Relaxed structures: amorphous Co73Fe15B12

A learned potential made each cell by melting and quenching, and DFT then relaxed it at 0 K.

A cell of the glass, with its volume free (B12Co72Fe15), relaxed in r2SCAN:
99
Lattice="10.1079 0 0 0 10.1079 0 0 0 10.1079" pbc="T T T"
Co 9.168 0.44 0.042
Co 4.641 1.692 0.014
Co 0.724 2.084 0.21
Co 6.942 4.775 0.256
Co 2.551 3.415 0.451
Co 6.8 0.721 0.555
Co 2.772 0.58 0.688
Co 8.369 2.727 0.853
B 6.186 2.664 1.066
Co 3.225 8.213 1.139
Co 2.06 5.7 1.167
Co 4.684 4.118 1.309
Co 8.107 8.529 1.305
B 8.604 4.626 1.715
B 5.76 5.769 1.691
Co 9.947 6.307 1.675
Co 0.524 9.226 1.67
B 9.778 1.293 1.791
Co 4.742 10.002 1.977
Co 0.403 3.912 2.077
Co 7.606 6.375 2.136
Co 5.632 7.817 2.094
B 6.692 9.689 2.149
Co 1.645 1.92 2.333
Co 3.983 2.139 2.329
Co 6.853 3.966 2.509
Co 3.877 6.244 2.503
Co 8.481 0.147 2.937
Co 6.413 1.615 2.897
Co 2.739 4.115 2.869
Co 1.806 7.539 2.862
Co 2.577 9.863 2.962
Co 8.821 2.539 3.17
Fe 9.472 7.816 3.343
Fe 0.538 0.535 3.833
Co 8.817 5.056 3.821
Co 1.039 5.609 3.834
Co 5.763 5.583 3.874
Co 4.074 8.258 4.042
Co 6.453 9.208 4.039
Co 4.514 0.665 4.131
Co 0.592 3.254 4.377
Fe 4.821 3.338 4.421
Co 2.683 2.149 4.495
Fe 7.468 7.156 4.558
Co 7.262 3.308 4.731
B 2.456 4.115 4.816
Fe 3.367 6.005 4.845
Fe 1.228 8.098 5.084
Co 8.943 9.092 5.147
Co 9.009 1.445 5.262
Co 2.569 10.073 5.338
Co 6.461 1.2 5.351
Co 9.564 6.486 5.68
Co 5.524 7.076 5.84
B 0.409 10.046 5.823
B 5.126 5.039 5.883
Co 7.283 5.205 5.981
Co 5.025 9.487 6.009
Co 9.347 3.873 6.241
Co 1.362 4.987 6.231
Co 4.149 1.531 6.314
Fe 1.1 1.884 6.377
Co 3.343 8.131 6.475
Co 7.201 8.965 6.522
Fe 3.295 3.707 6.714
Co 5.701 3.359 6.833
Fe 7.729 2.26 7
Co 1.528 7.045 7.249
Co 3.774 5.994 7.309
Co 1.573 9.67 7.366
Fe 9.185 0.312 7.49
Co 7.647 6.934 7.524
Co 9.623 8.133 7.683
Fe 6.074 0.543 7.917
Co 9.874 5.674 7.906
Co 5.41 7.972 8.019
Co 5.867 5.515 8.098
B 4.667 2.175 8.152
Co 1.059 3.509 8.154
Co 7.94 4.538 8.213
Co 3.833 10.048 8.151
B 0.66 1.269 8.473
Co 2.639 1.861 8.552
Co 9.175 2.563 8.709
B 7.771 1.114 8.914
Fe 2.225 5.339 8.891
Fe 3.084 7.946 8.929
Co 4.294 3.987 9.017
Co 7.596 9.021 8.989
Co 6.554 2.753 9.103
Co 1.222 9.618 9.533
Co 8.653 6.714 9.722
Fe 0.889 7.223 9.796
B 9.47 8.632 9.859
Fe 9.998 4.584 10.02
Co 6.434 7.127 10.041
Co 5.117 9.178 9.971
Co 4.323 6.186 10.072

A cell of the glass, with its volume free (B12Co74Fe15), relaxed in r2SCAN:
101
Lattice="10.196 0 0 0 10.196 0 0 0 10.196" pbc="T T T"
B 4.68 3.418 0.361
Co 7.755 1.434 0.757
Co 1.096 3.948 0.785
Fe 1.364 6.519 0.808
Co 3.398 5.15 0.931
Co 9.804 0.117 0.959
Co 4.18 1.466 1.15
Co 4.489 9.101 1.078
Co 1.707 9.239 1.168
Co 1.712 1.597 1.341
Co 8.027 4.088 1.333
Co 5.773 5.052 1.302
Co 7.927 6.589 1.444
Co 9.872 7.887 1.396
Co 7.686 9.256 1.389
Co 5.91 2.715 1.775
Co 9.657 2.314 1.854
Co 5.803 7.363 2.04
Co 9.875 5.237 2.216
Co 3.267 3.316 2.332
Co 3.15 7.525 2.252
Co 5.977 0.32 2.5
B 7.746 2.437 2.517
Fe 3.1 0.036 2.74
Co 2.104 5.395 2.847
B 9.337 9.153 2.82
Co 0.638 0.485 3.131
Co 0.996 3.091 3.25
B 5.259 3.955 3.152
Fe 7.099 5.361 3.351
Co 4.425 5.776 3.375
Co 1.102 8.25 3.438
Fe 8.317 0.746 3.516
Co 9.27 7.001 3.617
Co 7.395 8.409 3.613
Fe 4.358 1.901 3.847
Co 8.888 3.515 3.836
Fe 5.001 8.217 3.984
Co 6.584 2.672 4.058
B 3.018 8.739 4.197
Co 0.579 5.312 4.456
B 3.967 10.099 4.688
Fe 6.038 0.26 4.915
Co 2.429 3.263 4.946
B 3.064 5.127 4.898
Co 2.544 6.994 4.885
Fe 9.479 9.242 4.921
Co 10.044 1.49 5.096
Co 4.754 4.068 5.123
B 6.817 4.269 5.218
Co 1.886 10.132 5.161
Co 8.533 5.323 5.433
Co 6.193 6.368 5.417
B 8.261 7.349 5.371
Co 0.163 7.137 5.849
Co 0.065 3.651 5.928
Co 8.068 2.841 6.004
Co 3.768 1.393 6.118
Co 6.806 8.54 6.068
Co 5.871 2.351 6.346
Fe 4.26 8.539 6.303
Co 8.06 0.44 6.358
Co 1.751 5.261 6.543
Co 4.076 5.942 6.599
Fe 1.591 2.053 6.79
B 9.948 5.377 6.944
Co 0.393 0.001 7.031
Co 6.273 4.537 7.211
Co 2.118 7.715 7.2
Co 5.462 0.26 7.301
Co 3.466 3.634 7.278
Fe 9.151 8.53 7.309
Fe 8.053 6.5 7.442
Co 9.547 1.988 7.584
Co 2.609 9.983 7.645
Co 5.816 7.024 7.864
Co 8.555 4.213 7.966
B 2.995 1.744 8.237
B 3.846 7.123 8.207
Co 7.265 1.768 8.256
Co 7.1 9.221 8.268
Co 0.798 3.896 8.383
Co 0.382 6.619 8.407
Co 4.897 2.29 8.663
Co 4.621 8.928 8.796
Fe 2.486 5.545 8.857
Fe 4.78 4.83 8.986
Co 8.868 0.23 9.051
Co 1.023 1.311 9.181
Co 0.604 9.028 9.209
Co 7.084 5.755 9.519
Co 8.734 7.749 9.573
Co 2.616 8.007 9.62
Co 6.702 3.432 9.735
Co 3.072 0.327 9.814
Co 9.308 2.783 9.781
Co 2.865 3.046 9.804
Fe 5.929 0.421 9.966
Co 9.461 5.358 10.015
Co 6.51 8.036 10.084
Co 4.576 6.855 10.185

A cell of the glass, with its volume free (B12Co72Fe15), relaxed in r2SCAN:
99
Lattice="10.1309 0 0 0 10.1309 0 0 0 10.1309" pbc="T T T"
Co 9.319 5.37 0.277
Co 0.857 0.962 0.522
Co 1.816 5.739 0.466
Co 9.728 9.197 0.48
Co 9.624 2.916 0.774
Co 2.3 3.18 0.758
Fe 3.551 7.334 0.764
Fe 6.602 2.944 1.028
Co 4.222 4.902 1.105
Co 5.869 7.872 1.14
B 2.736 0.995 1.185
Co 6.602 5.458 1.231
Co 4.275 9.713 1.527
Co 6.389 0.422 1.594
Co 8.704 0.937 1.647
Co 4.44 2.178 1.593
B 8.446 6.373 1.832
Co 0.234 7.205 1.817
Co 8.011 8.408 1.999
Fe 1.72 9.191 2.133
Fe 0.757 4.439 2.234
Fe 8.34 4.201 2.35
Co 2.406 6.401 2.631
Co 0.956 1.857 2.653
Co 4.838 6.454 2.835
Fe 3.188 3.995 3.027
B 6.104 8.487 2.979
Co 5.735 4.171 3.093
Co 3.087 0.848 3.159
B 7.519 0.123 3.307
Co 9.781 9.085 3.312
Co 6.901 2.159 3.353
Co 7.105 6.473 3.384
Co 3.554 8.515 3.51
Co 9.417 6.214 3.815
Co 5.46 0.008 3.891
Co 9.2 1.159 4.018
Co 4.529 2.357 4.174
Co 9.903 3.471 4.276
Co 1.302 7.55 4.397
Co 7.695 8.605 4.393
Co 1.506 5.013 4.502
Co 7.819 4.424 4.595
Co 1.271 10.112 4.615
Co 2.102 2.463 4.66
Co 3.523 6.19 4.742
Fe 5.447 7.771 4.895
Co 5.598 5.262 5.155
Co 3.506 0.356 5.39
Co 7.299 0.688 5.399
B 0.352 1.782 5.433
B 5.387 1.118 5.601
Co 6.172 2.975 5.72
Co 3.563 3.959 5.722
Fe 9.447 7.86 5.83
Co 3.24 8.205 5.88
Co 7.331 6.717 5.966
Fe 9.806 5.432 6.071
Co 9.472 0.183 6.379
Co 8.724 2.45 6.416
B 7.639 8.957 6.372
Co 0.936 3.533 6.517
Co 5.44 9.459 6.579
Co 2.273 5.901 6.654
Co 1.25 8.827 6.655
Fe 1.868 1.325 6.841
Fe 7.529 4.506 6.852
Co 4.743 6.947 7.136
Co 4.501 1.914 7.237
Co 5.177 4.521 7.478
B 0.492 7.071 7.451
Co 7.202 0.287 7.805
B 6.61 6.048 7.825
Fe 3.419 9.76 7.799
Co 2.85 3.542 7.904
Co 6.812 7.991 8
Fe 6.769 2.519 8.135
Co 8.759 6.278 8.073
Co 9.078 8.728 8.155
Co 9.24 3.783 8.421
Co 0.929 5.269 8.39
Co 2.486 7.553 8.441
Fe 0.951 10.001 8.584
Co 0.959 2.504 8.785
Co 3.412 5.456 8.92
Co 9.069 1.176 8.979
Co 4.933 8.685 9.244
Co 3.037 1.497 9.316
Co 7.102 4.625 9.259
Co 5.43 6.36 9.447
Co 5.297 0.853 9.507
Fe 4.699 3.345 9.496
Co 0.408 7.394 9.538
B 8.054 2.848 9.722
Co 7.423 9.423 9.925
B 7.257 1.308 9.963
B 0.755 4.156 10.036
Co 7.814 7.151 10.045
Co 2.605 9.338 10.063

A cell of the glass, with its volume free (B12Co74Fe15), relaxed in r2SCAN:
101
Lattice="10.1898 0 0 0 10.1898 0 0 0 10.1898" pbc="T T T"
Co 7.106 1.874 0.098
Co 1.383 7.076 0.055
Co 7.331 9.566 0.122
Co 3.437 4.488 0.319
B 0.544 1.251 0.367
B 3.392 7.238 0.547
Co 7.492 6.755 0.626
Co 0.547 9.445 0.602
Co 5.865 4.007 0.729
Co 4.766 10.138 0.785
B 9.672 7.047 0.918
Co 5.055 6.2 1.065
Fe 2.481 0.776 1.187
Co 8.957 0.907 1.481
Co 0.886 4.696 1.459
Co 8.333 3.785 1.653
Co 2.551 8.744 1.736
Co 4.733 2.083 1.758
B 4.396 8.016 1.77
Fe 8.776 8.621 1.866
Co 6.674 0.665 2.07
Co 2.718 3.105 2.085
Co 6.341 8.428 2.057
Co 0.492 2.363 2.243
Fe 2.741 6.169 2.239
Co 0.718 7.525 2.334
Co 9.102 5.879 2.53
Co 6.624 5.515 2.605
Co 4.378 4.547 2.77
Co 6.316 3.182 3.032
Co 4.395 9.655 3.051
Co 0.469 9.984 3.079
Co 2.41 1.051 3.529
Fe 8.305 2.12 3.531
Co 4.959 7.026 3.568
Co 7.711 7.305 3.702
Co 8.155 9.846 3.696
Co 9.896 3.944 3.851
Co 0.952 5.829 3.881
Co 2.485 8.311 3.994
Co 1.996 3.632 4.144
Co 5.955 1.03 4.167
Co 4.198 2.55 4.251
Co 7.81 4.644 4.37
Fe 9.984 8.032 4.394
Co 3.203 5.972 4.639
Co 6.082 8.895 4.588
Fe 0.318 1.705 4.72
Co 5.413 4.753 4.842
Co 3.898 0.293 5.129
B 9.637 9.94 5.211
Fe 6.543 2.818 5.544
Co 9.263 6.008 5.633
Fe 6.54 6.621 5.611
Co 7.907 0.849 5.704
Co 1.534 9.728 5.671
Co 1.453 6.988 5.785
Co 4.065 8.222 5.806
Co 8.077 8.514 5.826
Co 3.516 4.109 5.897
Co 9.004 3.137 6.04
Co 2.26 1.944 6.123
Co 1.054 4.501 6.241
Co 5.873 0.086 6.46
Co 7.243 4.716 6.817
Fe 4.613 2.085 6.875
Co 4.457 6.114 6.85
Co 9.797 0.969 6.956
Fe 10.039 8.753 7.124
B 2.335 5.767 7.328
Co 6.096 8.098 7.358
Co 3.461 10.133 7.391
Co 8.199 6.794 7.649
Fe 2.301 8.028 7.561
Co 6.994 2.068 7.808
Co 9.397 4.567 7.844
Co 0.767 2.711 7.944
Co 7.853 9.653 7.903
Co 2.999 3.85 8.044
Co 5.32 4.121 8.001
Co 0.411 6.583 7.963
B 4.287 8.181 8.015
B 2.848 1.85 8.16
B 8.869 2.58 8.294
Co 1.405 0.378 8.639
Fe 5.529 0.146 8.747
Co 6.14 6.096 8.851
Co 3.534 6.331 8.969
B 0.92 8.587 8.979
B 7.221 7.947 9.05
Co 1.316 4.829 9.211
Co 9.203 0.778 9.266
Fe 7.552 4.147 9.291
B 3.413 0.748 9.398
Co 9.222 8.067 9.448
Co 4.658 2.35 9.478
Fe 3.034 8.936 9.588
Fe 5.313 8.059 9.871
Co 2.041 2.568 9.975
Co 9.38 5.481 10.031
Co 9.777 3.057 10.088
